Relaxed surfaces of HgZnRh4Te2 (P4mm)

Miller indices refer to the conventional cell with roughly a = 4.1 Å, c = 9.8 Å. A slab's termination, or an adsorbate's site, needn't be the most stable one. Unless it was free, the lattice is the bulk crystal's, which may come from another functional.

A (001) slab (2 Hg, 8 Rh, 4 Te and 2 Zn atoms), relaxed in r2SCAN with the first 6 atoms held:
16
Lattice="4.0567 0 0 0 4.0567 0 0 0 31.1894" pbc="T T F"
Rh 2.028 0 12.478
Rh 0 2.028 12.478
Te 0 0 14.056
Te 2.028 2.028 17.133
Rh 2.028 0 18.677
Rh 0 2.028 18.677
Te 2.028 2.028 7.172
Rh 2.028 0 8.712
Rh 0 2.028 8.712
Hg 0 0 10.526
Zn 2.028 2.028 10.816
Hg 0 0 20.491
Zn 2.028 2.028 20.782
Rh 2.028 0 22.444
Rh 0 2.028 22.444
Te 0 0 24.022
